Relaxed point defects in Li2GeO3 (C2/c)

Each is one defect in a periodic cell, named by the atoms that it adds and removes. Nearby atoms may have rearranged, and its site needn't be the most stable one. Unless it was free, the lattice is the bulk crystal's, which may come from another functional.

One Ge vacancy (Ge15Li32O48), relaxed in r2SCAN:
95
Lattice="9.8697 0 0.0011 -4.9348 8.5582 -0.0006 -6.6092 17.1165 9.5133" pbc="T T T"
O 0.339 6.676 1.186
O -1.83 7.682 1.173
O 5.366 3.311 1.29
O 0.434 3.494 1.255
O -2.236 4.962 1.293
O 2.619 5.127 1.304
O 5.523 6.601 1.297
O 2.944 7.775 1.283
O -4.628 9.304 1.286
O 2.924 10.796 1.301
O -1.997 10.902 1.332
O -0.433 7.886 1.525
Ge 4.58 7.877 2.35
Ge -2.958 12.244 2.337
Li -0.479 5.119 2.419
Li 4.5 5.083 2.39
Li -2.802 9.335 2.417
Ge -5.349 10.72 2.353
Ge 2.032 12.097 2.353
Ge -2.821 6.367 2.473
Ge 2.043 6.56 2.473
Li 2.123 9.248 2.565
Ge -0.554 10.856 2.567
O 3.72 6.559 3.389
O 6.154 7.77 3.413
O 3.897 9.293 3.417
O 1.13 10.792 3.4
O -3.792 10.919 3.397
O 3.595 11.985 3.425
O 1.266 13.481 3.392
O -3.645 13.638 3.4
O 1.36 7.793 3.539
O -1.202 9.511 3.481
O -1.366 12.221 3.456
O -6.358 14.911 3.539
Li 0.402 9.148 4.545
Li -4.716 15.09 4.513
Li -6.834 16.532 4.465
Li -2.128 10.746 4.739
Li -4.606 12.224 4.717
Li 2.896 13.546 4.729
Li -2.034 13.57 4.741
Li 5.414 9.231 4.752
Li 2.901 10.702 4.782
Li 0.38 12.218 4.784
Li 0.426 15.011 4.76
Li -2.109 16.416 4.763
O -3.039 12.129 6.048
O -5.3 13.663 6.042
O -5.514 16.407 6.029
O -7.782 17.963 6.041
O 1.92 12.103 6.084
O -0.348 13.652 6.063
O -2.794 14.849 6.072
O 2.084 14.818 6.094
O -0.536 16.395 6.073
O -2.809 17.942 6.065
O -5.286 19.142 6.079
O -0.361 19.13 6.083
Li -3.726 16.382 7.02
Ge 1.231 13.528 7.14
Ge -3.721 13.553 7.084
Ge -6.194 14.979 7.08
Ge -1.242 14.964 7.115
Li 1.245 16.39 7.061
Ge -6.194 17.825 7.08
Ge -1.24 17.816 7.126
Ge -3.72 19.236 7.111
Ge -8.647 19.261 7.11
Li -6.188 20.665 7.101
Li -1.247 20.684 7.104
O -4.606 14.864 8.145
O 2.986 16.4 8.145
O 0.321 14.836 8.188
O -1.924 16.396 8.172
O -4.612 17.923 8.186
O 0.322 17.949 8.218
O -7.079 19.129 8.163
O -2.145 19.101 8.213
O -4.396 20.668 8.191
O 0.53 20.688 8.167
O -7.073 22.2 8.181
O -2.126 22.218 8.214
Li -3.019 17.68 9.35
Li -0.338 19.431 9.38
Li -5.392 21.969 9.401
Li -7.913 23.43 9.405
Li -5.204 24.852 9.37
Li -10.343 25.003 9.415
Li 1.961 17.824 9.508
Li -5.391 19.236 9.499
Li -2.808 20.602 9.468
Li -7.788 20.728 9.502
Li -0.494 22.186 9.492
Li -2.955 23.514 9.505
